Relaxed structures from a DFT study of gaseous Ta(NEt)Cl3; name: trichloro(ethylimido)tantalum

They can include metastable forms and fragments. An ion may have rearranged or come apart. Learned potentials proposed many of the starting structures.

The neutral form of Ta(NEt)Cl3 (2 C, 3 Cl, 5 H, 1 N and 1 Ta atoms, singlet), relaxed in ωB97X-D3(BJ):
12
pbc="F F F"
Ta -0.212 1.255 1.726
C 0.555 -1.361 -1.145
C -0.376 -0.154 -1.108
N -0.323 0.507 0.163
H 0.272 -2.085 -0.378
H 0.504 -1.85 -2.121
H 1.587 -1.054 -0.962
H -1.41 -0.461 -1.299
H -0.1 0.566 -1.886
Cl 1.367 0.091 2.917
Cl 0.422 3.436 1.393
Cl -2.286 1.108 2.699

The cation of Ta(NEt)Cl3 (2 C, 3 Cl, 5 H, 1 N and 1 Ta atoms, charge +1, doublet), relaxed in ωB97X-D3(BJ):
12
pbc="F F F"
Ta 1.475 -1.249 1.115
C -0.811 1.431 -0.997
C -1.089 0.066 -0.391
N -0.013 -0.534 0.262
H -1.716 1.81 -1.474
H -0.025 1.365 -1.751
H -0.503 2.14 -0.227
H -1.455 -0.673 -1.131
H -1.922 0.078 0.341
Cl 2.122 -2.995 -0.099
Cl 3.077 0.306 1.157
Cl 0.859 -1.745 3.196

The anion of Ta(NEt)Cl3 (2 C, 3 Cl, 5 H, 1 N and 1 Ta atoms, charge -1, doublet), relaxed in ωB97X-D3(BJ):
12
pbc="F F F"
Ta 1.429 -0.864 1.299
C -1.258 0.299 -1.299
C -0.723 1.04 -0.074
N 0.198 0.246 0.665
H -1.97 0.917 -1.858
H -1.754 -0.625 -0.991
H -0.431 0.025 -1.959
H -1.567 1.336 0.568
H -0.238 1.973 -0.398
Cl 1.364 -1.038 3.664
Cl 1.373 -2.936 0.066
Cl 3.578 -0.373 0.318

The neutral form of Ta(NEt)Cl2 (2 C, 2 Cl, 5 H, 1 N and 1 Ta atoms, doublet), relaxed in ωB97X-D3(BJ):
11
pbc="F F F"
Ta -0.482 1.48 -1.779
C -0.098 -0.74 1.497
C 0.654 -0.76 0.17
N 0.168 0.241 -0.733
H -1.164 -0.914 1.333
H 0.284 -1.515 2.166
H 0.018 0.23 1.986
H 0.549 -1.739 -0.31
H 1.725 -0.599 0.336
Cl -2.567 2.242 -1.143
Cl 0.913 2.073 -3.524

The cation of Ta(NEt)Cl2 (2 C, 2 Cl, 5 H, 1 N and 1 Ta atoms, charge +1, singlet), relaxed in ωB97X-D3(BJ):
11
pbc="F F F"
Ta 1.035 -2.162 0.378
C -1.047 1.051 -0.195
C 0.304 0.898 0.492
N 0.687 -0.492 0.577
H -1.828 0.524 0.356
H -1.011 0.663 -1.215
H -1.31 2.109 -0.24
H 0.277 1.285 1.515
H 1.095 1.426 -0.048
Cl 2.64 -2.245 -1.177
Cl -0.841 -3.057 -0.442

The anion of Ta(NEt)Cl2 (2 C, 2 Cl, 5 H, 1 N and 1 Ta atoms, charge -1, singlet), relaxed in ωB97X-D3(BJ):
11
pbc="F F F"
Ta -0.472 1.498 -1.778
C -0.117 -0.764 1.485
C 0.674 -0.746 0.176
N 0.192 0.242 -0.725
H -1.173 -0.963 1.28
H 0.263 -1.53 2.171
H -0.051 0.213 1.972
H 0.617 -1.742 -0.29
H 1.736 -0.569 0.402
Cl -2.553 2.338 -1.059
Cl 0.885 2.023 -3.635
